Relaxed structures: P4/nmm BiOCl(001) on P-43m Cu3TaS4(100)

4 cells of BiOCl(001) on 2 of Cu3TaS4(100), with [010] along [011]; the film is strained by −1.0% and −1.0% in the plane and +1.7% along its normal. The learned potential PET-MAD placed the film on the substrate, for up to three pairs of terminations. DFT then relaxed up to 6 Å on each side of the interface, with the rest of the substrate held and the rest of the film rigid, and the same atoms of each slab alone.

The interface (24 Bi, 24 Cl, 24 Cu, 24 O, 32 S and 8 Ta atoms), relaxed in r2SCAN+rVV10:
136
Lattice="5.4481 5.4481 0 -5.4481 5.4481 0 0 0 56" pbc="T T F"
Cu 2.723 2.725 6.562
S 1.382 1.383 7.725
S -1.34 4.108 7.72
S 1.344 6.791 7.716
S -1.38 9.514 7.723
Ta -2.722 2.724 8.904
Ta 2.726 2.725 9.095
Cu 0.003 2.796 9.055
Cu 2.644 5.447 9.054
Cu -2.652 5.451 9.053
Cu 0 8.092 9.055
S 4.034 6.858 10.298
S 1.412 9.481 10.299
S 1.392 4.053 10.414
S -1.396 6.84 10.415
Cu 2.724 8.171 11.706
Cu 2.723 2.724 11.784
S 1.391 1.391 13.133
S -1.391 4.057 13.133
S 4.057 4.057 13.133
S 1.391 6.839 13.133
Ta -2.724 2.724 14.466
Cu 0 2.724 14.466
Ta 2.724 2.724 14.466
Cu -2.724 5.448 14.466
Cu 2.724 5.448 14.466
Cu 0 8.172 14.466
S -1.391 1.391 15.799
S -4.057 4.057 15.799
S 1.391 4.057 15.799
S -1.391 6.839 15.799
Cu -2.724 2.724 17.19
Cu 2.724 2.724 17.19
S 1.391 1.391 18.581
S -1.391 4.057 18.581
S 4.057 4.057 18.581
S 1.391 6.839 18.581
Ta -2.724 2.724 19.914
Cu 0 2.724 19.914
Ta 2.724 2.724 19.914
Cu -2.724 5.448 19.914
Cu 2.724 5.448 19.914
Cu 0 8.172 19.914
S -1.391 1.391 21.247
S -4.057 4.057 21.247
S 1.391 4.057 21.247
S -1.391 6.839 21.247
Cu -2.723 2.726 22.602
Cu 2.725 2.727 22.678
S -1.383 4.071 23.964
S 1.381 6.836 23.965
S 1.411 1.418 24.079
S 4.034 4.042 24.079
Ta -2.726 2.731 25.273
Cu 0.002 2.799 25.336
Cu -2.655 5.458 25.334
Cu 2.654 5.451 25.336
Cu -0.006 8.11 25.335
Ta 2.722 2.731 25.474
S -1.389 1.395 26.621
S -4.063 4.07 26.617
S 1.343 4.11 26.686
S -1.346 6.8 26.686
Cu -2.724 2.736 27.898
Cl 1.333 1.356 29.246
Cl -1.37 4.101 29.227
Cl 4.101 4.124 29.243
Cl 1.356 6.827 29.226
Bi -1.341 1.35 30.619
Bi -4.123 4.132 30.618
Bi 1.38 4.078 30.578
Bi -1.395 6.853 30.577
O -0.008 5.465 31.823
O -0.007 0.017 31.894
O -2.731 2.742 31.857
O 0.006 2.739 31.862
O 2.716 2.741 31.863
O -2.734 5.479 31.861
O 2.718 5.452 31.862
O -0.022 8.192 31.862
Bi -1.366 4.107 33.105
Bi 1.351 6.824 33.105
Bi 1.361 1.386 33.156
Bi 4.072 4.097 33.156
Cl -1.369 1.38 34.475
Cl -4.094 4.104 34.475
Cl 1.355 4.104 34.475
Cl -1.369 6.828 34.475
Cl 1.354 1.381 36.703
Cl -1.37 4.105 36.703
Cl 4.078 4.105 36.703
Cl 1.354 6.829 36.703
Bi -1.373 1.38 38.055
Bi -4.097 4.104 38.055
Bi 1.351 4.104 38.055
Bi -1.373 6.828 38.055
O -0.011 0.017 39.329
O -2.735 2.741 39.329
O -0.012 2.741 39.328
O 2.713 2.741 39.329
O -2.736 5.465 39.328
O -0.011 5.465 39.329
O 2.712 5.465 39.328
O -0.012 8.189 39.328
Bi 1.355 1.381 40.602
Bi -1.369 4.105 40.602
Bi 4.079 4.105 40.602
Bi 1.355 6.829 40.602
Cl -1.369 1.38 41.954
Cl -4.094 4.104 41.954
Cl 1.355 4.104 41.954
Cl -1.369 6.828 41.954
Cl 1.354 1.381 44.182
Cl -1.37 4.105 44.182
Cl 4.078 4.105 44.182
Cl 1.354 6.829 44.182
Bi -1.375 1.386 45.539
Bi -4.099 4.11 45.539
Bi 1.349 4.11 45.539
Bi -1.375 6.834 45.539
O -0.012 0.021 46.804
O -2.736 2.745 46.804
O -0.012 2.745 46.803
O 2.713 2.745 46.804
O -2.736 5.469 46.803
O -0.012 5.47 46.804
O 2.712 5.469 46.803
O -0.012 8.193 46.803
Bi 1.351 1.383 48.072
Bi -1.373 4.107 48.072
Bi 4.075 4.107 48.072
Bi 1.351 6.831 48.072
Cl -1.371 1.383 49.468
Cl -4.096 4.107 49.468
Cl 1.353 4.106 49.468
Cl -1.371 6.831 49.468

The strained slab of P4/nmm BiOCl(001) alone (24 Bi, 24 Cl and 24 O atoms), relaxed in r2SCAN+rVV10:
72
Lattice="5.4481 5.4481 0 -5.4481 5.4481 0 0 0 33.6" pbc="T T F"
Cl 1.354 1.386 6.662
Cl -1.368 4.109 6.662
Cl 4.079 4.109 6.663
Cl 1.353 6.833 6.661
Bi -1.371 1.384 8.058
Bi -4.095 4.108 8.056
Bi 1.353 4.109 8.058
Bi -1.372 6.833 8.056
O -0.01 0.022 9.326
O -2.736 2.747 9.326
O -0.01 2.748 9.326
O 2.713 2.746 9.326
O -2.735 5.471 9.324
O -0.011 5.471 9.326
O 2.713 5.47 9.326
O -0.01 8.194 9.326
Bi 1.35 1.387 10.591
Bi -1.374 4.112 10.59
Bi 4.074 4.111 10.591
Bi 1.351 6.835 10.591
Cl -1.369 1.382 11.947
Cl -4.093 4.107 11.947
Cl 1.355 4.106 11.947
Cl -1.369 6.831 11.947
Cl 1.354 1.384 14.174
Cl -1.37 4.108 14.174
Cl 4.078 4.108 14.174
Cl 1.354 6.832 14.174
Bi -1.373 1.383 15.526
Bi -4.097 4.107 15.526
Bi 1.351 4.107 15.526
Bi -1.373 6.831 15.526
O -0.01 0.02 16.8
O -2.734 2.744 16.8
O -0.011 2.744 16.799
O 2.714 2.744 16.8
O -2.735 5.468 16.799
O -0.01 5.468 16.8
O 2.713 5.468 16.799
O -0.011 8.192 16.799
Bi 1.355 1.384 18.074
Bi -1.369 4.108 18.074
Bi 4.08 4.108 18.074
Bi 1.356 6.832 18.074
Cl -1.369 1.382 19.426
Cl -4.093 4.107 19.426
Cl 1.355 4.106 19.426
Cl -1.369 6.831 19.426
Cl 1.354 1.384 21.653
Cl -1.37 4.108 21.653
Cl 4.078 4.108 21.653
Cl 1.354 6.832 21.653
Bi -1.375 1.389 23.011
Bi -4.099 4.113 23.011
Bi 1.349 4.112 23.011
Bi -1.375 6.837 23.011
O -0.011 0.024 24.276
O -2.735 2.748 24.276
O -0.012 2.748 24.274
O 2.713 2.748 24.276
O -2.736 5.472 24.274
O -0.011 5.472 24.276
O 2.712 5.472 24.274
O -0.012 8.196 24.274
Bi 1.352 1.386 25.543
Bi -1.372 4.11 25.543
Bi 4.076 4.11 25.543
Bi 1.352 6.834 25.543
Cl -1.371 1.385 26.939
Cl -4.095 4.109 26.939
Cl 1.353 4.109 26.939
Cl -1.371 6.833 26.939
